Relaxed surfaces of La2Co3CuGe4 (P-4m2)

Miller indices refer to the conventional cell with roughly a = 4.2 Å, c = 10.2 Å. A slab's termination, or an adsorbate's site, needn't be the most stable one. Unless it was free, the lattice is the bulk crystal's, which may come from another functional.

A (001) slab (24 Co, 8 Cu, 32 Ge and 16 La atoms), relaxed in r2SCAN with the first 44 atoms held:
80
Lattice="8.3233 0 0 0.1075 8.3226 0 0 0 35.9678" pbc="T T F"
La 2.081 0 12.999
La 6.242 0 12.999
La 2.135 4.161 12.999
La 6.296 4.161 12.999
Ge 0.027 2.081 14.358
Ge 4.189 2.081 14.358
Ge 0.081 6.242 14.358
Ge 4.242 6.242 14.358
Co 0 0 15.492
Co 4.162 0 15.492
Co 2.108 2.081 15.492
Co 6.269 2.081 15.492
Co 0.054 4.161 15.492
Co 4.215 4.161 15.492
Co 2.161 6.242 15.492
Co 6.323 6.242 15.492
Ge 2.081 0 16.625
Ge 6.242 0 16.625
Ge 2.135 4.161 16.625
Ge 6.296 4.161 16.625
La 0.027 2.081 17.984
La 4.189 2.081 17.984
La 0.081 6.242 17.984
La 4.242 6.242 17.984
Ge 2.081 0 19.331
Ge 6.242 0 19.331
Ge 2.135 4.161 19.331
Ge 6.296 4.161 19.331
Cu 0 0 20.574
Cu 4.162 0 20.574
Co 2.108 2.081 20.574
Co 6.269 2.081 20.574
Cu 0.054 4.161 20.574
Cu 4.215 4.161 20.574
Co 2.161 6.242 20.574
Co 6.323 6.242 20.574
Ge 0.027 2.081 21.817
Ge 4.189 2.081 21.817
Ge 0.081 6.242 21.817
Ge 4.242 6.242 21.817
La 2.081 0 23.163
La 6.242 0 23.163
La 2.135 4.161 23.163
La 6.296 4.161 23.163
La 0.027 2.081 8.203
La 0.081 6.242 8.203
Ge 6.237 0.015 9.15
Ge 2.14 4.146 9.15
Ge 6.291 4.177 9.15
Ge 2.194 8.307 9.15
Cu 4.162 0 10.414
Co 2.134 2.069 10.414
Co 6.243 2.092 10.414
Cu 4.215 4.161 10.414
Co 2.188 6.231 10.414
Co 6.296 6.253 10.414
Cu 0 0 10.481
Cu 0.054 4.161 10.481
Ge 0.027 2.081 11.647
Ge 0.081 6.242 11.647
Ge 4.189 2.081 11.679
Ge 4.242 6.242 11.679
Ge 0.027 2.081 24.498
Ge 4.189 2.081 24.494
Ge 0.081 6.242 24.498
Ge 4.242 6.242 24.494
Co 0 0 25.668
Co 4.162 0 25.653
Co 2.085 2.044 25.652
Co 6.292 2.117 25.652
Co 0.054 4.161 25.668
Co 4.215 4.161 25.653
Co 2.139 6.206 25.652
Co 6.346 6.278 25.652
Ge 6.251 0.021 26.833
Ge 2.126 4.141 26.833
Ge 6.305 4.182 26.833
Ge 2.179 8.302 26.833
La 4.189 2.081 27.804
La 4.242 6.242 27.804

A (001) slab (12 Co, 4 Cu, 16 Ge and 8 La atoms), relaxed in r2SCAN with the first 20 atoms held:
40
Lattice="5.8473 0 0 0 5.9233 0 0 0 34.609" pbc="T T F"
Ge 1.462 1.481 12.792
Ge 4.385 4.442 12.792
Cu 0 0 14.035
Co 2.924 0 14.035
Co 0 2.962 14.035
Cu 2.924 2.962 14.035
Ge 4.385 1.481 15.278
Ge 1.462 4.442 15.278
La 1.462 1.481 16.625
La 4.385 4.442 16.625
Ge 4.385 1.481 17.984
Ge 1.462 4.442 17.984
Co 0 0 19.117
Co 2.924 0 19.117
Co 0 2.962 19.117
Co 2.924 2.962 19.117
Ge 1.462 1.481 20.251
Ge 4.385 4.442 20.251
La 4.385 1.481 21.61
La 1.462 4.442 21.61
Ge 4.385 1.481 7.959
Ge 1.462 4.442 7.959
Co 0 0 8.995
Co 2.924 0 9.002
Co 0 2.962 9.002
Co 2.924 2.962 8.995
Ge 1.462 1.481 10.077
Ge 4.385 4.442 10.077
La 4.385 1.481 11.448
La 1.462 4.442 11.448
Ge 1.462 1.481 22.934
Ge 4.385 4.442 22.934
Cu 0 0 24.171
Co 2.924 0 24.207
Co 0 2.962 24.207
Cu 2.924 2.962 24.171
Ge 4.385 1.481 25.535
Ge 1.462 4.442 25.535
La 1.462 1.481 26.453
La 4.385 4.442 26.453

A (103) slab (24 Co, 8 Cu, 32 Ge and 16 La atoms), relaxed in r2SCAN with the first 40 atoms held:
80
Lattice="8.3233 0 0 4.0004 16.0982 0 0 0 24.8356" pbc="T T F"
Co 2.054 8.031 10.447
Co 6.216 8.031 10.447
Cu 4.054 16.08 10.447
Cu 8.216 16.08 10.447
Ge 4.081 13.682 10.797
Ge 8.243 13.682 10.797
Ge 2.081 5.702 10.882
Ge 6.242 5.702 10.882
La 4.189 3.23 11.142
La 8.35 3.23 11.142
La 6.189 11.218 11.066
La 10.35 11.218 11.066
Ge 4.135 8.746 11.326
Ge 8.296 8.746 11.326
Ge 2.135 0.766 11.411
Ge 6.296 0.766 11.411
Co 4.162 6.417 11.761
Co 8.323 6.417 11.761
Co 6.162 14.466 11.761
Co 10.323 14.466 11.761
Co 2.108 4.804 13.075
Co 6.269 4.804 13.075
Cu 4.108 12.853 13.075
Cu 8.27 12.853 13.075
Ge 4.135 10.455 13.424
Ge 8.296 10.455 13.424
Ge 2.135 2.475 13.509
Ge 6.296 2.475 13.509
La 2.081 7.991 13.694
La 6.242 7.991 13.694
La 0.081 0.003 13.769
La 4.242 0.003 13.769
Ge 4.189 5.519 13.954
Ge 8.35 5.519 13.954
Ge 6.189 13.638 14.039
Ge 10.35 13.638 14.039
Co 4.215 3.19 14.388
Co 8.377 3.19 14.388
Co 6.216 11.239 14.388
Co 10.377 11.239 14.388
Ge 4.206 0.748 8.143
Ge 8.368 0.748 8.143
Cu 4.173 3.096 8.214
Cu 8.335 3.096 8.214
Ge 6.166 8.826 8.242
Ge 10.327 8.826 8.242
Co 6.169 11.13 8.151
Co 10.331 11.13 8.151
La 6.148 14.547 8.538
La 10.31 14.547 8.538
La 4.134 6.516 8.593
La 8.296 6.516 8.593
Ge 4.086 12.089 8.642
Ge 8.248 12.089 8.642
Ge 2.091 4.08 8.684
Ge 6.252 4.08 8.684
Co 2.116 1.632 9.092
Co 6.278 1.632 9.092
Co 4.069 9.688 9.11
Co 8.23 9.688 9.11
Co 2.198 1.529 15.723
Co 6.36 1.529 15.723
Cu 4.147 9.561 15.76
Cu 8.308 9.561 15.76
La 2.131 4.688 16.238
La 6.293 4.688 16.238
Ge 4.165 7.112 16.195
Ge 8.326 7.112 16.195
Ge 6.182 15.229 16.205
Ge 10.344 15.229 16.205
La 4.127 12.787 16.307
La 8.289 12.787 16.307
Ge 4.261 2.398 16.591
Ge 8.423 2.398 16.591
Co 2.071 8.167 16.617
Co 6.233 8.167 16.617
Co 0.095 0.099 16.681
Co 4.257 0.099 16.681
Ge 6.221 10.508 16.652
Ge 10.383 10.508 16.652

A (102) slab (24 Co, 8 Cu, 32 Ge and 16 La atoms), relaxed in r2SCAN with the first 24 atoms held:
80
Lattice="8.3233 0 0 -0.1075 13.1366 0 0 0 28.3448" pbc="T T F"
Ge 2.081 12.758 12.545
Ge 6.242 12.758 12.545
Ge 0.027 9.516 12.58
Ge 4.189 9.516 12.58
La 2.135 7.156 13.337
La 6.296 7.156 13.337
Co 2.161 3.909 13.368
Co 6.323 3.909 13.368
Co 2.108 10.478 13.368
Co 6.269 10.478 13.368
Ge 0.081 4.786 14.086
Ge 4.242 4.786 14.086
Ge 2.188 1.714 14.259
Ge 6.35 1.714 14.259
Co 0.107 2.591 14.977
Co 4.269 2.591 14.977
Cu 0.054 9.16 14.977
Cu 4.215 9.16 14.977
La 0.027 12.481 15.008
La 4.189 12.481 15.008
Ge 0.081 6.88 15.8
Ge 4.242 6.88 15.8
Ge 2.135 10.121 15.765
Ge 6.296 10.121 15.765
Ge 2.133 7.15 7.85
Ge 6.295 7.15 7.85
La 0.036 4.713 8.596
La 4.198 4.713 8.596
Co 0.051 7.505 8.707
Co 4.212 7.505 8.707
Cu 0.071 1.269 8.97
Cu 4.233 1.269 8.97
Ge 2.15 2.326 9.21
Ge 6.311 2.326 9.21
Ge -0.001 12.096 9.375
Ge 4.16 12.096 9.375
La 2.105 9.819 10.036
La 6.266 9.819 10.036
Co 2.176 0.003 10.114
Co 6.338 0.003 10.114
Co 2.08 6.566 10.187
Co 6.241 6.566 10.187
Ge 2.127 4.303 11.016
Ge 6.288 4.303 11.016
Ge 0.012 7.409 10.99
Ge 4.174 7.409 10.99
Co 0.044 5.183 11.749
Co 4.205 5.183 11.749
La 0.086 1.986 11.818
La 4.247 1.986 11.818
Cu 0.003 11.79 11.781
Cu 4.164 11.79 11.781
Co 2.228 1.304 16.586
Co 6.39 1.304 16.586
La 2.189 4.505 16.558
La 6.35 4.505 16.558
Co 2.158 7.854 16.551
Co 6.32 7.854 16.551
Ge 0.144 2.166 17.328
Ge 4.306 2.166 17.328
Ge 2.148 12.222 17.354
Ge 6.309 12.222 17.354
Co 0.078 13.052 18.174
Co 4.239 13.052 18.174
Cu 0.089 6.463 18.253
Cu 4.25 6.463 18.253
La 0.067 9.849 18.332
La 4.229 9.849 18.332
Ge 2.163 7.559 18.905
Ge 6.325 7.559 18.905
Ge 0.112 4.148 19.184
Ge 4.274 4.148 19.184
Co 2.183 5.273 19.386
Co 6.345 5.273 19.386
Co 2.095 12.099 19.637
Co 6.256 12.099 19.637
La 2.242 1.752 19.748
La 6.403 1.752 19.748
Ge 0.012 12.464 20.511
Ge 4.174 12.464 20.511

A (101) slab (18 Co, 6 Cu, 24 Ge and 12 La atoms), relaxed in r2SCAN with the first 24 atoms held:
60
Lattice="8.3233 0 0 4.1079 10.9828 0 0 0 27.1561" pbc="T T F"
La 6.296 10.136 11.634
La 10.458 10.136 11.634
La 4.242 4.735 11.671
La 8.404 4.735 11.671
Cu 4.269 1.55 12.615
Cu 8.431 1.55 12.615
Co 6.323 7.041 12.615
Co 10.485 7.041 12.615
Ge 4.242 8.09 13.045
Ge 8.404 8.09 13.045
Ge 2.188 2.7 13.086
Ge 6.35 2.7 13.086
Ge 2.188 5.204 14.111
Ge 6.35 5.204 14.111
Ge 4.242 10.594 14.07
Ge 8.404 10.594 14.07
Co 2.215 0.761 14.541
Co 6.377 0.761 14.541
Co 4.269 6.253 14.541
Co 8.431 6.253 14.541
La 4.296 3.158 15.522
La 8.458 3.158 15.522
La 6.35 8.559 15.485
La 10.512 8.559 15.485
La 4.228 6.684 8.047
La 8.39 6.684 8.047
Ge 2.156 4.362 9.036
Ge 6.317 4.362 9.036
Cu 4.237 3.268 9.122
Cu 8.399 3.268 9.122
Co 6.248 8.589 9.101
Co 10.41 8.589 9.101
Ge 4.173 9.629 9.107
Ge 8.335 9.629 9.107
Ge 4.251 1.158 10.176
Ge 8.412 1.158 10.176
Ge 6.293 6.659 10.345
Ge 10.454 6.659 10.345
Co 2.164 2.358 10.608
Co 6.325 2.358 10.608
Co 4.2 7.775 10.699
Co 8.361 7.775 10.699
Co 2.233 5.493 16.458
Co 6.394 5.493 16.458
Cu 4.267 10.894 16.57
Cu 8.428 10.894 16.57
Ge 4.301 6.603 16.816
Ge 8.463 6.603 16.816
Ge 2.238 1.159 16.929
Ge 6.4 1.159 16.929
Co 6.353 10.071 18.012
Co 10.514 10.071 18.012
Ge 2.273 3.628 18.054
Ge 6.434 3.628 18.054
Co 4.36 4.682 18.084
Co 8.522 4.682 18.084
Ge 4.276 8.908 18.158
Ge 8.438 8.908 18.158
La 6.366 6.554 19.12
La 10.528 6.554 19.12
